Relaxed structures: Mg3N2

In Mg3N2, one N atom in 28 (5-fold site) was replaced by C or S. All runs used one cell of 70 atoms, in which the atoms and the lattice relaxed.

C substituting for N (5-fold site) in Mg3N2 (P63/mmc), 1 in 28, spin-polarized, relaxed in r2SCAN:
{"group": "P-6", "cell": {"a": 9.162, "c": 12.132}, "sites": [["C", "1d", "1/3", "2/3", 0.5], ["Mg", "1e", "2/3", "1/3", 0], ["Mg", "1f", "2/3", "1/3", 0.5], ["Mg", "2g", 0, 0, 0.1705], ["Mg", "2h", "1/3", "2/3", 0.3243], ["Mg", "3j", 0.0949, 0.6188, 0], ["Mg", "3j", 0.238, 0.0479, 0], ["Mg", "3k", 0.0873, 0.6174, 0.5], ["Mg", "3k", 0.2377, 0.0461, 0.5], ["Mg", "6l", 0.0477, 0.8095, 0.3286], ["Mg", "6l", 0.1421, 0.4273, 0.1695], ["Mg", "6l", 0.4288, 0.2859, 0.1701], ["Mg", "6l", 0.4757, 0.095, 0.3284], ["N", "1a", 0, 0, 0], ["N", "2i", "2/3", "1/3", 0.2502], ["N", "3j", 0.1426, 0.428, 0], ["N", "3j", 0.4287, 0.2853, 0], ["N", "3k", 0.0458, 0.8101, 0.5], ["N", "3k", 0.4762, 0.097, 0.5], ["N", "6l", 0.0937, 0.6186, 0.2469], ["N", "6l", 0.2378, 0.0474, 0.2501]]}

C substituting for N (5-fold site) in Mg3N2 (P63/mmc), 1 in 28, spin-polarized, relaxed in PBEsol:
{"group": "P-6", "cell": {"a": 9.17, "c": 12.172}, "sites": [["C", "1d", "1/3", "2/3", 0.5], ["Mg", "1e", "2/3", "1/3", 0], ["Mg", "1f", "2/3", "1/3", 0.5], ["Mg", "2g", 0, 0, 0.1703], ["Mg", "2h", "1/3", "2/3", 0.3249], ["Mg", "3j", 0.0949, 0.6188, 0], ["Mg", "3j", 0.238, 0.0478, 0], ["Mg", "3k", 0.0875, 0.6175, 0.5], ["Mg", "3k", 0.2378, 0.0461, 0.5], ["Mg", "6l", 0.0477, 0.8094, 0.3287], ["Mg", "6l", 0.1421, 0.4274, 0.1693], ["Mg", "6l", 0.4288, 0.2858, 0.1699], ["Mg", "6l", 0.4757, 0.0948, 0.3286], ["N", "1a", 0, 0, 0], ["N", "2i", "2/3", "1/3", 0.2502], ["N", "3j", 0.1427, 0.4281, 0], ["N", "3j", 0.4287, 0.2852, 0], ["N", "3k", 0.0458, 0.8102, 0.5], ["N", "3k", 0.4762, 0.097, 0.5], ["N", "6l", 0.0937, 0.6186, 0.2469], ["N", "6l", 0.2378, 0.0474, 0.2501]]}

S substituting for N (5-fold site) in Mg3N2 (P63/mmc), 1 in 28, relaxed in r2SCAN:
{"group": "P-6", "cell": {"a": 9.226, "c": 12.238}, "sites": [["Mg", "1e", "2/3", "1/3", 0], ["Mg", "1f", "2/3", "1/3", 0.5], ["Mg", "2g", 0, 0, 0.1691], ["Mg", "2h", "1/3", "2/3", 0.3074], ["Mg", "3j", 0.0971, 0.6193, 0], ["Mg", "3j", 0.2388, 0.0514, 0], ["Mg", "3k", 0.0577, 0.6092, 0.5], ["Mg", "3k", 0.2349, 0.0449, 0.5], ["Mg", "6l", 0.0476, 0.8118, 0.3275], ["Mg", "6l", 0.1364, 0.4206, 0.1676], ["Mg", "6l", 0.4298, 0.2892, 0.1693], ["Mg", "6l", 0.4733, 0.0986, 0.3274], ["N", "1a", 0, 0, 0], ["N", "2i", "2/3", "1/3", 0.2496], ["N", "3j", 0.1407, 0.4257, 0], ["N", "3j", 0.4295, 0.288, 0], ["N", "3k", 0.0447, 0.8125, 0.5], ["N", "3k", 0.473, 0.1023, 0.5], ["N", "6l", 0.094, 0.6181, 0.2475], ["N", "6l", 0.2373, 0.0486, 0.2493], ["S", "1d", "1/3", "2/3", 0.5]]}

S substituting for N (5-fold site) in Mg3N2 (P63/mmc), 1 in 28, relaxed in PBEsol:
{"group": "P-6", "cell": {"a": 9.234, "c": 12.271}, "sites": [["Mg", "1e", "2/3", "1/3", 0], ["Mg", "1f", "2/3", "1/3", 0.5], ["Mg", "2g", 0, 0, 0.169], ["Mg", "2h", "1/3", "2/3", 0.3077], ["Mg", "3j", 0.0973, 0.6194, 0], ["Mg", "3j", 0.2389, 0.0516, 0], ["Mg", "3k", 0.0574, 0.6089, 0.5], ["Mg", "3k", 0.2347, 0.0449, 0.5], ["Mg", "6l", 0.0477, 0.8117, 0.3278], ["Mg", "6l", 0.1362, 0.4204, 0.1675], ["Mg", "6l", 0.4299, 0.2894, 0.1692], ["Mg", "6l", 0.4732, 0.0987, 0.3277], ["N", "1a", 0, 0, 0], ["N", "2i", "2/3", "1/3", 0.2497], ["N", "3j", 0.1406, 0.4256, 0], ["N", "3j", 0.4296, 0.2883, 0], ["N", "3k", 0.0448, 0.8126, 0.5], ["N", "3k", 0.4727, 0.1026, 0.5], ["N", "6l", 0.094, 0.618, 0.2477], ["N", "6l", 0.2373, 0.0487, 0.2493], ["S", "1d", "1/3", "2/3", 0.5]]}
